Relaxed surfaces of UMgPt6 (P4/mmm)

Miller indices refer to the conventional cell with roughly a = 5.7 Å, c = 4.0 Å. A slab's termination, or an adsorbate's site, needn't be the most stable one. Unless it was free, the lattice is the bulk crystal's, which may come from another functional.

A (201) slab (8 Mg, 48 Pt and 8 U atoms), relaxed in RPBE:
64
Lattice="10.0393 0 0 0 11.5119 0 0 0 22.5165" pbc="T T F"
U 6.745 0 7.595
U 6.745 5.756 7.595
Pt 4.241 1.395 7.712
Mg 1.673 2.878 7.684
Pt 4.241 4.361 7.712
Pt 4.241 7.151 7.712
Mg 1.673 8.634 7.684
Pt 4.241 10.117 7.712
Pt 1.689 0 7.772
Pt 9.084 1.448 7.833
Pt 6.713 2.878 7.792
Pt 9.084 4.308 7.833
Pt 1.689 5.756 7.772
Pt 9.084 7.204 7.833
Pt 6.713 8.634 7.792
Pt 9.084 10.064 7.833
U 3.296 0 9.991
U 3.296 5.756 9.991
Pt 0.792 1.423 10.107
Pt 5.811 1.414 10.062
Pt 3.288 2.878 10.098
Mg 8.307 2.878 10.119
Pt 0.792 4.333 10.107
Pt 5.811 4.342 10.062
Pt 0.792 7.179 10.107
Pt 5.811 7.17 10.062
Pt 3.288 8.634 10.098
Mg 8.307 8.634 10.119
Pt 0.792 10.089 10.107
Pt 5.811 10.098 10.062
Pt 8.326 0 10.152
Pt 8.326 5.756 10.152
Pt 4.943 0 12.364
Pt 2.438 1.423 12.41
Mg 4.962 2.878 12.397
Pt 9.982 2.878 12.418
Pt 2.438 4.333 12.41
Pt 4.943 5.756 12.364
Pt 2.438 7.179 12.41
Mg 4.962 8.634 12.397
Pt 9.982 8.634 12.418
Pt 2.438 10.089 12.41
U 9.974 0 12.525
Pt 7.458 1.414 12.455
Pt 7.458 4.342 12.455
U 9.974 5.756 12.525
Pt 7.458 7.17 12.455
Pt 7.458 10.098 12.455
Pt 1.541 0 14.745
Pt 4.186 1.448 14.683
Pt 6.557 2.878 14.724
Pt 4.186 4.308 14.683
Pt 1.541 5.756 14.745
Pt 4.186 7.204 14.683
Pt 6.557 8.634 14.724
Pt 4.186 10.064 14.683
Pt 9.028 1.395 14.805
Mg 1.558 2.878 14.832
Pt 9.028 4.361 14.805
Pt 9.028 7.151 14.805
Mg 1.558 8.634 14.832
Pt 9.028 10.117 14.805
U 6.525 0 14.921
U 6.525 5.756 14.921

A (201) slab with H added as an adsorbate (1 H, 8 Mg, 48 Pt and 8 U atoms), relaxed in RPBE with the first 32 atoms held:
65
Lattice="10.0393 0 0 0 11.5119 0 0 0 22.5165" pbc="T T F"
U 6.745 0 6.345
U 6.745 5.756 6.345
Mg 1.673 2.878 6.434
Mg 1.673 8.634 6.434
Pt 1.689 0 6.522
Pt 4.241 1.395 6.462
Pt 6.713 2.878 6.542
Pt 4.241 4.361 6.462
Pt 1.689 5.756 6.522
Pt 4.241 7.151 6.462
Pt 6.713 8.634 6.542
Pt 4.241 10.117 6.462
Pt 9.084 1.448 6.583
Pt 9.084 4.308 6.583
Pt 9.084 7.204 6.583
Pt 9.084 10.064 6.583
U 3.296 0 8.741
U 3.296 5.756 8.741
Pt 5.811 1.414 8.812
Pt 3.288 2.878 8.848
Pt 5.811 4.342 8.812
Pt 5.811 7.17 8.812
Pt 3.288 8.634 8.848
Pt 5.811 10.098 8.812
Pt 8.326 0 8.902
Pt 0.792 1.423 8.857
Mg 8.307 2.878 8.869
Pt 0.792 4.333 8.857
Pt 8.326 5.756 8.902
Pt 0.792 7.179 8.857
Mg 8.307 8.634 8.869
Pt 0.792 10.089 8.857
Pt 4.938 0.001 11.114
Mg 4.971 2.875 11.143
Pt 4.94 5.753 11.113
Mg 4.954 8.634 11.141
Pt 2.427 1.418 11.167
Pt 7.473 1.399 11.23
Pt 9.979 2.865 11.168
Pt 2.439 4.331 11.157
Pt 7.46 4.338 11.206
Pt 2.435 7.181 11.158
Pt 7.452 7.167 11.204
Pt 9.977 8.633 11.165
Pt 2.411 10.098 11.186
Pt 7.45 10.095 11.195
U 9.97 0 11.269
U 9.971 5.752 11.269
Pt 4.2 1.455 13.433
Pt 4.195 4.299 13.431
Pt 4.181 7.195 13.433
Pt 4.165 10.058 13.433
Mg 1.581 2.913 13.55
Pt 6.58 2.873 13.483
Pt 1.541 5.756 13.49
Pt 9.025 7.146 13.548
Pt 6.54 8.632 13.47
Pt 9.006 10.089 13.523
Pt 1.545 0.002 13.553
Pt 9.04 1.385 13.601
Pt 9.033 4.368 13.556
Mg 1.553 8.622 13.584
U 6.525 5.753 13.674
U 6.506 11.499 13.673
H 0.444 0.918 14.605

A (201) slab with H added as an adsorbate (1 H, 8 Mg, 48 Pt and 8 U atoms), relaxed in RPBE with the first 32 atoms held:
65
Lattice="10.0393 0 0 0 11.5119 0 0 0 22.5165" pbc="T T F"
U 6.745 0 6.345
U 6.745 5.756 6.345
Mg 1.673 2.878 6.434
Mg 1.673 8.634 6.434
Pt 1.689 0 6.522
Pt 4.241 1.395 6.462
Pt 6.713 2.878 6.542
Pt 4.241 4.361 6.462
Pt 1.689 5.756 6.522
Pt 4.241 7.151 6.462
Pt 6.713 8.634 6.542
Pt 4.241 10.117 6.462
Pt 9.084 1.448 6.583
Pt 9.084 4.308 6.583
Pt 9.084 7.204 6.583
Pt 9.084 10.064 6.583
U 3.296 0 8.741
U 3.296 5.756 8.741
Pt 5.811 1.414 8.812
Pt 3.288 2.878 8.848
Pt 5.811 4.342 8.812
Pt 5.811 7.17 8.812
Pt 3.288 8.634 8.848
Pt 5.811 10.098 8.812
Pt 8.326 0 8.902
Pt 0.792 1.423 8.857
Mg 8.307 2.878 8.869
Pt 0.792 4.333 8.857
Pt 8.326 5.756 8.902
Pt 0.792 7.179 8.857
Mg 8.307 8.634 8.869
Pt 0.792 10.089 8.857
Pt 4.953 0.008 11.118
Mg 4.976 2.879 11.142
Pt 4.943 5.754 11.114
Mg 4.965 8.634 11.14
Pt 2.439 1.431 11.165
Pt 9.974 2.867 11.158
Pt 2.434 4.334 11.155
Pt 7.463 4.335 11.203
Pt 2.437 7.179 11.159
Pt 7.451 7.17 11.205
Pt 9.979 8.63 11.163
Pt 2.447 10.088 11.152
Pt 7.458 10.094 11.196
Pt 7.499 1.38 11.255
U 9.969 5.753 11.271
U 9.987 11.508 11.275
Pt 4.187 1.465 13.428
Pt 4.164 4.315 13.429
Pt 4.186 7.211 13.43
Pt 4.184 10.072 13.434
Pt 6.547 2.907 13.483
Pt 1.534 5.748 13.492
Pt 9.023 7.159 13.543
Pt 6.551 8.648 13.473
Pt 9.019 10.128 13.527
Pt 1.552 11.465 13.481
Pt 9.027 1.467 13.632
Mg 1.54 2.883 13.563
Pt 9.009 4.382 13.568
Mg 1.555 8.612 13.578
U 6.511 0.005 13.673
U 6.513 5.763 13.672
H 9.768 1.44 15.053

A (201) slab with H added as an adsorbate (1 H, 8 Mg, 48 Pt and 8 U atoms), relaxed in RPBE with the first 32 atoms held:
65
Lattice="10.0393 0 0 0 11.5119 0 0 0 22.5165" pbc="T T F"
U 6.745 0 6.345
U 6.745 5.756 6.345
Mg 1.673 2.878 6.434
Mg 1.673 8.634 6.434
Pt 1.689 0 6.522
Pt 4.241 1.395 6.462
Pt 6.713 2.878 6.542
Pt 4.241 4.361 6.462
Pt 1.689 5.756 6.522
Pt 4.241 7.151 6.462
Pt 6.713 8.634 6.542
Pt 4.241 10.117 6.462
Pt 9.084 1.448 6.583
Pt 9.084 4.308 6.583
Pt 9.084 7.204 6.583
Pt 9.084 10.064 6.583
U 3.296 0 8.741
U 3.296 5.756 8.741
Pt 5.811 1.414 8.812
Pt 3.288 2.878 8.848
Pt 5.811 4.342 8.812
Pt 5.811 7.17 8.812
Pt 3.288 8.634 8.848
Pt 5.811 10.098 8.812
Pt 8.326 0 8.902
Pt 0.792 1.423 8.857
Mg 8.307 2.878 8.869
Pt 0.792 4.333 8.857
Pt 8.326 5.756 8.902
Pt 0.792 7.179 8.857
Mg 8.307 8.634 8.869
Pt 0.792 10.089 8.857
Pt 4.94 0 11.111
Mg 4.965 2.876 11.141
Pt 4.939 5.756 11.111
Mg 4.965 8.636 11.141
Pt 2.421 1.417 11.172
Pt 7.466 1.41 11.213
Pt 9.978 2.872 11.172
Pt 2.437 4.33 11.159
Pt 7.456 4.343 11.205
Pt 2.437 7.182 11.159
Pt 7.456 7.169 11.205
Pt 9.978 8.64 11.172
Pt 2.421 10.095 11.172
Pt 7.466 10.102 11.213
U 9.971 0 11.264
U 9.972 5.756 11.268
Pt 4.179 1.458 13.427
Pt 4.193 4.308 13.431
Pt 4.193 7.204 13.431
Pt 4.179 10.054 13.427
Pt 6.566 2.871 13.478
Pt 1.545 5.756 13.488
Pt 6.566 8.641 13.478
Pt 1.542 0 13.555
Pt 9.02 1.401 13.586
Mg 1.564 2.898 13.572
Pt 9.03 4.367 13.553
Pt 9.03 7.145 13.553
Mg 1.564 8.614 13.572
Pt 9.02 10.111 13.586
U 6.493 0 13.664
U 6.524 5.756 13.667
H 0.115 0 14.563

A (201) slab with S added as an adsorbate (8 Mg, 48 Pt, 1 S and 8 U atoms), relaxed in RPBE with the first 32 atoms held:
65
Lattice="10.0393 0 0 0 11.5119 0 0 0 22.5165" pbc="T T F"
U 6.745 0 6.345
U 6.745 5.756 6.345
Mg 1.673 2.878 6.434
Mg 1.673 8.634 6.434
Pt 1.689 0 6.522
Pt 4.241 1.395 6.462
Pt 6.713 2.878 6.542
Pt 4.241 4.361 6.462
Pt 1.689 5.756 6.522
Pt 4.241 7.151 6.462
Pt 6.713 8.634 6.542
Pt 4.241 10.117 6.462
Pt 9.084 1.448 6.583
Pt 9.084 4.308 6.583
Pt 9.084 7.204 6.583
Pt 9.084 10.064 6.583
U 3.296 0 8.741
U 3.296 5.756 8.741
Pt 5.811 1.414 8.812
Pt 3.288 2.878 8.848
Pt 5.811 4.342 8.812
Pt 5.811 7.17 8.812
Pt 3.288 8.634 8.848
Pt 5.811 10.098 8.812
Pt 8.326 0 8.902
Pt 0.792 1.423 8.857
Mg 8.307 2.878 8.869
Pt 0.792 4.333 8.857
Pt 8.326 5.756 8.902
Pt 0.792 7.179 8.857
Mg 8.307 8.634 8.869
Pt 0.792 10.089 8.857
Pt 4.979 0 11.127
Pt 2.458 1.431 11.132
Mg 4.975 2.883 11.14
Pt 4.941 5.756 11.111
Mg 4.975 8.629 11.14
Pt 2.458 10.081 11.132
Pt 7.481 1.405 11.229
Pt 9.984 2.859 11.208
Pt 2.434 4.333 11.154
Pt 7.46 4.342 11.19
Pt 2.434 7.179 11.154
Pt 7.46 7.17 11.19
Pt 9.984 8.653 11.208
Pt 7.481 10.107 11.229
U 9.989 0 11.266
U 9.972 5.756 11.271
Pt 1.61 0 13.432
Pt 4.151 1.483 13.422
Pt 4.181 4.319 13.431
Pt 4.181 7.193 13.431
Pt 4.151 10.029 13.422
Pt 6.548 2.903 13.464
Pt 1.544 5.756 13.491
Pt 6.548 8.609 13.464
Pt 9.124 1.502 13.569
Mg 1.579 2.908 13.592
Pt 9.013 4.376 13.557
Pt 9.013 7.136 13.557
Mg 1.579 8.604 13.592
Pt 9.124 10.01 13.569
U 6.456 0 13.686
U 6.528 5.756 13.674
S 8.525 0 15.318
